Relaxed crystal structures

RaAl3 (Cmcm), relaxed in r2SCAN:
{"group": "Cmcm", "cell": {"a": 4.901, "b": 19.433, "c": 4.652}, "sites": [["Ra", "4c", 0, 0.1093, 0.25], ["Al", "4c", 0, 0.3245, 0.25], ["Al", "4c", 0, 0.4677, 0.25], ["Al", "4c", 0, 0.7505, 0.25]]}

BaAl3 (I-4m2), relaxed in r2SCAN:
{"group": "I-4m2", "cell": {"a": 4.64, "c": 38.838}, "sites": [["Ba", "2a", 0, 0, 0], ["Ba", "2c", 0, 0.5, 0.25], ["Ba", "4e", 0, 0, 0.3578], ["Al", "4e", 0, 0, 0.4652], ["Al", "4f", 0, 0.5, 0.0722], ["Al", "4f", 0, 0.5, 0.9278], ["Al", "4e", 0, 0, 0.1105], ["Al", "4e", 0, 0, 0.1808], ["Al", "4f", 0, 0.5, 0.7855]]}

BaAl3 (I41/amd), relaxed in r2SCAN:
{"group": "I4_1/amd", "origin": 1, "cell": {"a": 4.659, "c": 38.596}, "sites": [["Ba", "8e", 0, 0, 0.3198], ["Al", "4a", 0, 0, 0], ["Al", "4b", 0, 0, 0.5], ["Al", "8e", 0, 0, 0.2119], ["Al", "8e", 0, 0, 0.1411]]}

BaAl3 (R-3m), relaxed in r2SCAN:
{"group": "R-3m", "cell": {"a": 6.019, "c": 27.22}, "sites": [["Ba", "3a", 0, 0, 0], ["Ba", "6c", 0, 0, 0.1422], ["Al", "3b", 0, 0, 0.5], ["Al", "6c", 0, 0, 0.3353], ["Al", "18h", 0.5038, 0.4962, 0.0783]]}

BaAl3 (Pmmm), relaxed in r2SCAN:
{"group": "Pmmm", "cell": {"a": 4.713, "b": 4.594, "c": 19.372}, "sites": [["Ba", "1a", 0, 0, 0], ["Ba", "1d", 0.5, 0, 0.5], ["Ba", "2t", 0.5, 0.5, 0.2858], ["Al", "2t", 0.5, 0.5, 0.07], ["Al", "2r", 0, 0.5, 0.1443], ["Al", "2s", 0.5, 0, 0.1455], ["Al", "2q", 0, 0, 0.2218], ["Al", "2q", 0, 0, 0.3621], ["Al", "2r", 0, 0.5, 0.4296]]}

BaAl3 (P-1), no spin, relaxed in r2SCAN:
{"group": "P-1", "cell": {"a": 6.447, "b": 6.446, "c": 10.12, "alpha": 80.47, "beta": 82.03, "gamma": 92.51}, "sites": [["Ba", "2i", 0.0715, 0.8142, 0.2284], ["Ba", "2i", 0.5488, 0.3425, 0.2108], ["Al", "2i", 0.9769, 0.7141, 0.6523], ["Al", "2i", 0.4572, 0.2008, 0.6562], ["Al", "2i", 0.7439, 0.5015, 0.5], ["Al", "2i", 0.2566, 1.0037, 0.4945], ["Al", "2i", 0.9514, 0.6876, 0.9339], ["Al", "2i", 0.3437, 0.0829, 0.9357]]}
